Relaxed structures from a DFT study of borazine adsorbed on hydroxylated α-Al2O3(0001), with 15.3 bridging OH per nm²

They can include metastable forms and reference structures, such as a clean host or a free molecule. Learned potentials proposed many of the starting structures, and made any amorphous part.

The free adsorbate (B3H6N3), relaxed in r2SCAN+rVV10:
12
B3H6N3
B -1.139 -0.836 -0.314
N 0.147 -1.086 -0.878
B 1.29 -0.284 -0.591
N 1.105 0.81 0.305
B -0.151 1.119 0.905
N -1.251 0.275 0.574
H -2.08 -1.524 -0.574
H 0.251 -1.864 -1.507
H 2.355 -0.518 -1.08
H 1.897 1.391 0.523
H -0.276 2.043 1.652
H -2.148 0.472 0.984

A slab (Al49B3H27N3O84), relaxed in r2SCAN+rVV10 with the first 35 atoms held:
166
Lattice="12.5758 0 0 -6.2879 10.891 0 0 0 28" pbc="T T F"
Al 0.001 0 5
Al 8.085 1.556 5
Al 3.594 3.112 5
Al -0.897 4.668 5
Al 7.187 6.224 5
Al 2.696 7.78 5
Al -1.796 9.335 5
O 11.002 0.59 5.137
O 1.299 1.069 5.137
O 3.871 1.453 5.137
O 6.511 2.146 5.137
O 9.383 2.625 5.137
O -0.621 3.009 5.137
O 2.019 3.702 5.137
O 4.892 4.181 5.137
O 7.464 4.565 5.137
O -2.472 5.258 5.137
O 0.401 5.737 5.137
O 2.972 6.121 5.137
O 5.612 6.814 5.137
O -4.091 7.293 5.137
O -1.519 7.677 5.137
O 1.121 8.369 5.137
O 3.994 8.848 5.137
O 6.565 9.233 5.137
O -3.37 9.925 5.137
O -0.498 10.404 5.137
O 2.074 10.789 5.137
Al 5.391 1.038 6.002
Al 0.899 2.594 6.002
Al 8.984 4.149 6.002
Al 4.492 5.705 6.002
Al 0.001 7.261 6.002
Al -4.49 8.817 6.002
Al 3.594 10.373 6.002
Al 2.695 0.519 6.281
Al 10.78 2.075 6.281
Al 6.289 3.631 6.282
Al 1.797 5.187 6.281
Al -2.694 6.742 6.281
Al 5.391 8.298 6.281
Al 0.899 9.854 6.28
O 4.275 0.066 7.281
O 6.789 0.559 7.278
O 9.597 0.933 7.279
O -0.216 1.621 7.28
O 2.298 2.115 7.278
O 5.106 2.488 7.28
O 7.868 3.177 7.281
O 10.382 3.671 7.278
O 0.615 4.045 7.278
O 3.378 4.733 7.28
O 5.891 5.227 7.279
O 8.699 5.601 7.279
O -1.114 6.289 7.28
O 1.399 6.782 7.278
O 4.208 7.156 7.279
O 6.97 7.845 7.281
O -3.092 8.339 7.278
O -0.283 8.712 7.278
O 2.479 9.4 7.28
O 4.992 9.894 7.278
O -4.774 10.268 7.279
Al -1.795 9.334 8.146
Al 8.086 1.555 8.151
Al 3.593 3.111 8.151
Al -0.897 4.666 8.151
Al 7.188 6.223 8.152
Al 2.697 7.778 8.151
Al -6.286 10.89 8.151
Al 5.387 1.039 8.612
Al 0.896 2.594 8.611
Al 8.98 4.15 8.612
Al 4.49 5.705 8.612
Al -0.001 7.261 8.61
Al -4.494 8.819 8.613
Al 3.591 10.373 8.611
O 8.361 0.121 9.463
O 11.185 0.478 9.467
O 1.111 0.963 9.464
O 3.867 1.673 9.467
O 6.694 2.033 9.469
O 9.196 2.52 9.466
O -0.623 3.233 9.463
O 2.204 3.591 9.464
O 4.706 4.074 9.467
O 7.462 4.789 9.466
O -2.29 5.146 9.468
O 0.214 5.632 9.466
O 2.971 6.343 9.464
O 5.796 6.701 9.469
O 8.298 7.188 9.466
O -1.521 7.899 9.46
O 1.306 8.257 9.467
O 3.807 8.743 9.466
O 6.562 9.456 9.463
O -3.185 9.815 9.47
O -0.682 10.298 9.465
Al 2.69 0.518 10.392
Al 10.78 2.074 10.387
Al 6.289 3.629 10.39
Al 1.798 5.184 10.387
Al -2.695 6.741 10.388
Al 5.391 8.297 10.388
Al 0.905 9.853 10.386
Al 12.552 0.02 10.721
Al 8.063 1.577 10.723
Al 3.572 3.13 10.722
Al -0.921 4.689 10.723
Al 7.164 6.244 10.725
Al 2.674 7.798 10.722
Al -1.808 9.347 10.709
O 6.937 0.443 11.61
H 4.832 0.607 11.645
O 9.604 1.099 11.568
O -0.424 1.543 11.626
O 2.437 2.002 11.593
H 0.331 2.156 11.643
O 5.112 2.651 11.568
O 7.662 3.097 11.63
O -2.046 3.556 11.609
O 0.619 4.213 11.569
O 3.17 4.651 11.63
O 6.039 5.11 11.611
O 8.705 5.774 11.573
O -1.323 6.211 11.627
O 1.55 6.666 11.611
H -0.571 6.826 11.65
O 4.215 7.322 11.569
O 6.763 7.766 11.629
O -2.941 8.232 11.603
O -0.271 8.875 11.562
O 2.274 9.32 11.628
O 5.14 9.779 11.611
O -4.772 10.441 11.571
O -2.202 10.872 11.628
H 8.415 3.711 11.653
H 3.924 5.264 11.652
H 7.516 8.38 11.653
H 3.028 9.934 11.651
H 7.33 0.157 12.438
H -1.651 3.271 12.437
H 6.431 4.824 12.439
H 1.95 6.378 12.435
H -2.582 7.944 12.446
H 5.535 9.497 12.439
H 9.774 1.354 12.474
H 2.746 1.784 12.475
H 5.27 2.895 12.479
H 0.784 4.477 12.474
H 8.868 6.039 12.479
H 4.384 7.582 12.473
H -0.09 9.104 12.473
H -4.642 10.678 12.491
H -2.743 10.419 13.39
N -3.189 10.428 14.311
H 3.311 1.814 14.425
H -3.435 8.145 14.409
B 2.937 0.8 14.948
B -3.604 9.212 14.927
N 2.31 0.829 16.229
N -4.23 9.302 16.207
H 2.181 1.716 16.685
H -4.535 8.454 16.654
B -4.435 10.54 16.887
H -4.962 10.586 17.958

A slab (Al49B3H27N3O84), relaxed in r2SCAN+rVV10 with the first 35 atoms held:
166
Lattice="12.5758 0 0 -6.2879 10.891 0 0 0 28" pbc="T T F"
Al 0.001 0 5
Al 8.085 1.556 5
Al 3.594 3.112 5
Al -0.897 4.668 5
Al 7.187 6.224 5
Al 2.696 7.78 5
Al -1.796 9.335 5
O 11.002 0.59 5.137
O 1.299 1.069 5.137
O 3.871 1.453 5.137
O 6.511 2.146 5.137
O 9.383 2.625 5.137
O -0.621 3.009 5.137
O 2.019 3.702 5.137
O 4.892 4.181 5.137
O 7.464 4.565 5.137
O -2.472 5.258 5.137
O 0.401 5.737 5.137
O 2.972 6.121 5.137
O 5.612 6.814 5.137
O -4.091 7.293 5.137
O -1.519 7.677 5.137
O 1.121 8.369 5.137
O 3.994 8.848 5.137
O 6.565 9.233 5.137
O -3.37 9.925 5.137
O -0.498 10.404 5.137
O 2.074 10.789 5.137
Al 5.391 1.038 6.002
Al 0.899 2.594 6.002
Al 8.984 4.149 6.002
Al 4.492 5.705 6.002
Al 0.001 7.261 6.002
Al -4.49 8.817 6.002
Al 3.594 10.373 6.002
Al 2.695 0.519 6.28
Al 10.78 2.075 6.281
Al 6.289 3.631 6.281
Al 1.797 5.187 6.281
Al -2.694 6.742 6.281
Al 5.39 8.298 6.281
Al 0.899 9.854 6.28
O 4.275 0.066 7.28
O 6.789 0.559 7.278
O 9.597 0.933 7.279
O -0.216 1.621 7.28
O 2.298 2.115 7.278
O 5.106 2.489 7.28
O 7.868 3.177 7.281
O 10.382 3.671 7.278
O 0.615 4.045 7.279
O 3.377 4.733 7.281
O 5.891 5.227 7.279
O 8.699 5.601 7.279
O -1.114 6.289 7.28
O 1.399 6.782 7.278
O 4.208 7.156 7.279
O 6.97 7.845 7.281
O -3.093 8.339 7.277
O -0.283 8.712 7.278
O 2.479 9.401 7.28
O 4.992 9.894 7.278
O -4.774 10.268 7.279
Al -1.795 9.334 8.145
Al -6.287 10.89 8.15
Al 8.086 1.555 8.152
Al 3.594 3.111 8.151
Al -0.898 4.667 8.151
Al 7.188 6.222 8.152
Al 2.696 7.778 8.151
Al 5.388 1.038 8.61
Al 0.895 2.595 8.611
Al 8.98 4.15 8.612
Al 4.49 5.706 8.612
Al -0.001 7.261 8.611
Al -4.494 8.818 8.612
Al 3.59 10.373 8.612
O 8.359 0.12 9.464
O 11.185 0.478 9.467
O 1.111 0.965 9.464
O 3.869 1.675 9.466
O 6.694 2.033 9.468
O 9.196 2.52 9.467
O -0.623 3.233 9.464
O 2.203 3.59 9.468
O 4.706 4.075 9.467
O 7.462 4.788 9.465
O -2.289 5.146 9.468
O 0.214 5.632 9.466
O 2.971 6.344 9.464
O 5.796 6.701 9.469
O 8.298 7.188 9.467
O -1.524 7.899 9.458
O 1.306 8.257 9.466
O 3.808 8.744 9.466
O 6.563 9.456 9.463
O -3.186 9.817 9.468
O -0.684 10.298 9.463
Al 2.69 0.52 10.385
Al 10.78 2.074 10.388
Al 6.291 3.629 10.387
Al 1.797 5.186 10.388
Al -2.695 6.741 10.391
Al 5.392 8.297 10.388
Al 0.902 9.851 10.39
Al 12.553 0.02 10.72
Al 8.062 1.574 10.725
Al 3.573 3.134 10.722
Al -0.921 4.689 10.723
Al 7.164 6.244 10.724
Al 2.674 7.8 10.722
Al -1.81 9.347 10.707
O 6.93 0.444 11.605
H 4.84 0.609 11.623
O 9.604 1.097 11.567
O -0.423 1.542 11.627
O 2.443 2.001 11.603
H 0.328 2.158 11.647
O 5.112 2.653 11.569
O 7.662 3.096 11.629
O -2.046 3.555 11.609
O 0.62 4.213 11.569
O 3.17 4.653 11.63
O 6.04 5.109 11.61
O 8.705 5.771 11.571
O -1.323 6.21 11.627
O 1.548 6.668 11.609
O 4.215 7.323 11.569
O 6.764 7.765 11.629
O -2.944 8.232 11.601
O -0.275 8.876 11.558
O 2.272 9.32 11.628
O 5.145 9.778 11.613
O -4.766 10.441 11.567
O -2.201 10.881 11.624
H 8.416 3.709 11.651
H 3.922 5.269 11.652
H -0.574 6.829 11.65
H 7.518 8.379 11.652
H 3.022 9.938 11.653
H 7.285 0.159 12.45
H -1.656 3.272 12.438
H 6.435 4.825 12.438
H 1.942 6.386 12.438
H 5.545 9.494 12.438
H 9.773 1.345 12.475
H 2.798 1.741 12.455
H 5.281 2.91 12.475
H 0.782 4.478 12.474
H 8.877 6.026 12.477
H 4.381 7.587 12.473
H -2.583 7.978 12.454
H -0.093 9.079 12.476
H -4.647 10.679 12.487
H -2.305 10.272 13.392
N -2.329 9.871 14.333
H -0.048 9.646 14.404
H -4.612 10.055 14.465
B -1.106 9.493 14.953
B -3.585 9.71 14.982
N -1.168 8.917 16.257
N -3.591 9.126 16.285
H -0.311 8.64 16.706
H -4.471 9.004 16.756
B -2.398 8.718 16.952
H -2.428 8.232 18.044

A slab (Al49B3H27N3O84), relaxed in r2SCAN+rVV10 with the first 35 atoms held:
166
Lattice="12.5758 0 0 -6.2879 10.891 0 0 0 28" pbc="T T F"
Al 0.001 0 5
Al 8.085 1.556 5
Al 3.594 3.112 5
Al -0.897 4.668 5
Al 7.187 6.224 5
Al 2.696 7.78 5
Al -1.796 9.335 5
O 11.002 0.59 5.137
O 1.299 1.069 5.137
O 3.871 1.453 5.137
O 6.511 2.146 5.137
O 9.383 2.625 5.137
O -0.621 3.009 5.137
O 2.019 3.702 5.137
O 4.892 4.181 5.137
O 7.464 4.565 5.137
O -2.472 5.258 5.137
O 0.401 5.737 5.137
O 2.972 6.121 5.137
O 5.612 6.814 5.137
O -4.091 7.293 5.137
O -1.519 7.677 5.137
O 1.121 8.369 5.137
O 3.994 8.848 5.137
O 6.565 9.233 5.137
O -3.37 9.925 5.137
O -0.498 10.404 5.137
O 2.074 10.789 5.137
Al 5.391 1.038 6.002
Al 0.899 2.594 6.002
Al 8.984 4.149 6.002
Al 4.492 5.705 6.002
Al 0.001 7.261 6.002
Al -4.49 8.817 6.002
Al 3.594 10.373 6.002
Al 2.695 0.519 6.281
Al 10.78 2.075 6.281
Al 6.289 3.631 6.281
Al 1.797 5.187 6.281
Al -2.694 6.742 6.281
Al 5.39 8.299 6.282
Al 0.899 9.854 6.28
O 4.275 0.066 7.28
O 6.789 0.559 7.278
O 9.598 0.933 7.279
O -0.216 1.621 7.281
O 2.297 2.114 7.277
O 5.107 2.489 7.279
O 7.868 3.177 7.281
O 10.382 3.671 7.278
O 0.614 4.044 7.278
O 3.377 4.733 7.279
O 5.891 5.228 7.279
O 8.699 5.601 7.28
O -1.115 6.289 7.28
O 1.399 6.783 7.277
O 4.208 7.156 7.28
O 6.969 7.845 7.283
O -3.093 8.338 7.279
O -0.284 8.713 7.278
O 2.479 9.401 7.279
O 4.992 9.894 7.279
O -4.775 10.268 7.28
Al 3.593 3.11 8.147
Al 2.695 7.779 8.149
Al 8.086 1.555 8.15
Al -0.897 4.666 8.152
Al 7.188 6.222 8.154
Al -1.795 9.334 8.15
Al -6.287 10.89 8.152
Al 5.388 1.038 8.61
Al 0.895 2.594 8.611
Al 8.981 4.15 8.612
Al 4.488 5.707 8.611
Al -0.003 7.261 8.611
Al -4.495 8.818 8.613
Al 3.591 10.373 8.612
O 8.36 0.12 9.464
O 11.186 0.478 9.469
O 1.112 0.966 9.469
O 3.869 1.676 9.462
O 6.694 2.033 9.468
O 9.196 2.52 9.466
O -0.624 3.231 9.463
O 2.205 3.588 9.464
O 4.708 4.077 9.464
O 7.462 4.788 9.466
O -2.289 5.145 9.469
O 0.211 5.63 9.461
O 2.967 6.344 9.461
O 5.794 6.698 9.475
O 8.297 7.188 9.468
O -1.521 7.901 9.463
O 1.304 8.261 9.462
O 3.807 8.744 9.465
O 6.563 9.456 9.466
O -3.187 9.814 9.469
O -0.685 10.3 9.466
Al 2.696 0.519 10.387
Al 10.78 2.074 10.387
Al 6.289 3.629 10.384
Al 1.793 5.184 10.386
Al -2.692 6.741 10.386
Al 5.389 8.297 10.391
Al 0.899 9.851 10.385
Al 12.554 0.02 10.725
Al 8.063 1.574 10.721
Al 3.575 3.13 10.714
Al -0.918 4.688 10.726
Al 7.164 6.244 10.728
Al 2.671 7.796 10.718
Al -1.82 9.356 10.721
O 6.94 0.442 11.611
H 4.824 0.601 11.648
O 9.604 1.099 11.568
O -0.421 1.544 11.632
O 2.456 2.002 11.619
H 0.329 2.163 11.64
O 5.115 2.657 11.563
O 7.668 3.098 11.628
O -2.046 3.556 11.61
H 8.43 3.704 11.64
O 0.625 4.207 11.559
O 3.17 4.653 11.615
O 6.057 5.104 11.637
H 3.905 5.288 11.649
O 8.709 5.768 11.57
O -1.32 6.211 11.627
O 1.529 6.671 11.581
H -0.562 6.821 11.643
O 4.212 7.322 11.565
O 6.762 7.766 11.633
O -2.942 8.223 11.611
O -0.279 8.882 11.57
O 2.27 9.316 11.63
O 5.139 9.78 11.612
O -4.767 10.437 11.569
O -2.218 10.878 11.628
H 7.515 8.381 11.654
H 3.026 9.927 11.654
H 7.343 0.157 12.435
H 2.884 1.708 12.428
H -1.656 3.278 12.441
H 6.526 4.763 12.405
H -2.539 7.933 12.433
H 5.524 9.493 12.443
H 9.771 1.357 12.474
H 5.252 2.928 12.471
H 0.84 4.423 12.469
H 8.883 6.027 12.474
H 1.81 6.454 12.472
H 4.349 7.593 12.473
H -0.119 9.162 12.47
H -4.598 10.698 12.474
H 3.808 3.413 14.098
H 4.802 5.75 14.22
B 3.182 4.413 14.292
N 3.82 5.685 14.435
H 1.313 3.468 14.52
N 1.771 4.365 14.555
B 3.112 6.877 14.746
H 3.663 7.938 14.802
B 1.006 5.514 14.914
N 1.703 6.76 14.965
H -0.165 5.441 15.142
H 1.182 7.593 15.181

A slab (Al49B3H27N3O84), relaxed in r2SCAN+rVV10 with the first 35 atoms held:
166
Lattice="12.5758 0 0 -6.2879 10.891 0 0 0 28" pbc="T T F"
Al 0.001 0 5
Al 8.085 1.556 5
Al 3.594 3.112 5
Al -0.897 4.668 5
Al 7.187 6.224 5
Al 2.696 7.78 5
Al -1.796 9.335 5
O 11.002 0.59 5.137
O 1.299 1.069 5.137
O 3.871 1.453 5.137
O 6.511 2.146 5.137
O 9.383 2.625 5.137
O -0.621 3.009 5.137
O 2.019 3.702 5.137
O 4.892 4.181 5.137
O 7.464 4.565 5.137
O -2.472 5.258 5.137
O 0.401 5.737 5.137
O 2.972 6.121 5.137
O 5.612 6.814 5.137
O -4.091 7.293 5.137
O -1.519 7.677 5.137
O 1.121 8.369 5.137
O 3.994 8.848 5.137
O 6.565 9.233 5.137
O -3.37 9.925 5.137
O -0.498 10.404 5.137
O 2.074 10.789 5.137
Al 5.391 1.038 6.002
Al 0.899 2.594 6.002
Al 8.984 4.149 6.002
Al 4.492 5.705 6.002
Al 0.001 7.261 6.002
Al -4.49 8.817 6.002
Al 3.594 10.373 6.002
Al 2.695 0.519 6.28
Al 10.78 2.075 6.281
Al 6.289 3.631 6.281
Al 1.797 5.187 6.281
Al -2.694 6.742 6.281
Al 5.39 8.298 6.281
Al 0.899 9.854 6.28
O 4.275 0.066 7.28
O 6.788 0.559 7.278
O 9.597 0.933 7.279
O -0.216 1.622 7.28
O 2.298 2.115 7.278
O 5.106 2.489 7.28
O 7.868 3.177 7.281
O 10.382 3.671 7.278
O 0.615 4.045 7.279
O 3.377 4.733 7.281
O 5.891 5.227 7.279
O 8.699 5.601 7.279
O -1.114 6.289 7.28
O 1.399 6.782 7.278
O 4.208 7.156 7.279
O 6.97 7.845 7.281
O -3.093 8.339 7.277
O -0.283 8.712 7.278
O 2.479 9.401 7.28
O 4.992 9.894 7.278
O -4.775 10.268 7.279
Al -1.795 9.334 8.145
Al -6.287 10.89 8.149
Al 8.086 1.555 8.152
Al 3.594 3.111 8.151
Al -0.898 4.667 8.152
Al 7.188 6.222 8.152
Al 2.696 7.778 8.151
Al 5.388 1.038 8.611
Al 0.895 2.595 8.611
Al 8.98 4.15 8.612
Al 4.489 5.706 8.612
Al -0.001 7.261 8.611
Al -4.494 8.818 8.612
Al 3.59 10.373 8.612
O 8.359 0.12 9.464
O 11.185 0.478 9.467
O 1.111 0.965 9.464
O 3.868 1.675 9.466
O 6.693 2.033 9.469
O 9.196 2.52 9.467
O -0.623 3.233 9.464
O 2.203 3.59 9.468
O 4.706 4.075 9.467
O 7.462 4.788 9.465
O -2.289 5.146 9.468
O 0.214 5.632 9.466
O 2.971 6.344 9.464
O 5.796 6.701 9.469
O 8.298 7.188 9.467
O -1.524 7.899 9.458
O 1.306 8.257 9.466
O 3.808 8.744 9.467
O 6.563 9.456 9.463
O -3.186 9.816 9.468
O -0.684 10.298 9.464
Al 2.69 0.52 10.385
Al 10.78 2.074 10.388
Al 6.29 3.629 10.388
Al 1.797 5.186 10.388
Al -2.695 6.74 10.391
Al 5.391 8.297 10.388
Al 0.901 9.851 10.39
Al 12.552 0.02 10.72
Al 8.062 1.574 10.725
Al 3.572 3.134 10.723
Al -0.921 4.689 10.723
Al 7.164 6.244 10.724
Al 2.674 7.8 10.722
Al -1.811 9.347 10.707
O 6.93 0.444 11.606
H 4.84 0.608 11.624
O 9.604 1.097 11.567
O -0.424 1.541 11.627
O 2.443 2.001 11.604
H 0.328 2.157 11.647
O 5.112 2.653 11.569
O 7.661 3.096 11.629
O -2.047 3.555 11.609
O 0.62 4.213 11.569
O 3.17 4.653 11.63
O 6.039 5.11 11.611
O 8.705 5.77 11.571
O -1.324 6.21 11.627
O 1.548 6.668 11.61
O 4.215 7.323 11.569
O 6.764 7.766 11.629
O -2.945 8.232 11.602
O -0.276 8.876 11.558
O 2.271 9.32 11.628
O 5.144 9.778 11.613
O -4.767 10.442 11.567
O -2.202 10.881 11.623
H 8.416 3.709 11.651
H 3.922 5.269 11.652
H -0.574 6.829 11.65
H 7.518 8.379 11.651
H 3.022 9.938 11.653
H 7.289 0.158 12.449
H -1.655 3.272 12.438
H 6.435 4.826 12.438
H 1.942 6.386 12.439
H 5.544 9.495 12.439
H 9.773 1.346 12.475
H 2.798 1.741 12.456
H 5.28 2.91 12.475
H 0.783 4.477 12.474
H 8.877 6.025 12.477
H 4.381 7.587 12.473
H -2.586 7.977 12.455
H -0.096 9.076 12.478
H -4.654 10.685 12.487
H -2.345 10.278 13.388
N -2.391 9.893 14.335
H -0.121 9.586 14.429
H -4.667 10.164 14.447
B -1.188 9.481 14.971
B -3.657 9.79 14.977
N -1.281 8.933 16.285
N -3.694 9.233 16.29
H -0.438 8.632 16.746
H -4.582 9.152 16.756
B -2.522 8.792 16.974
H -2.578 8.329 18.074
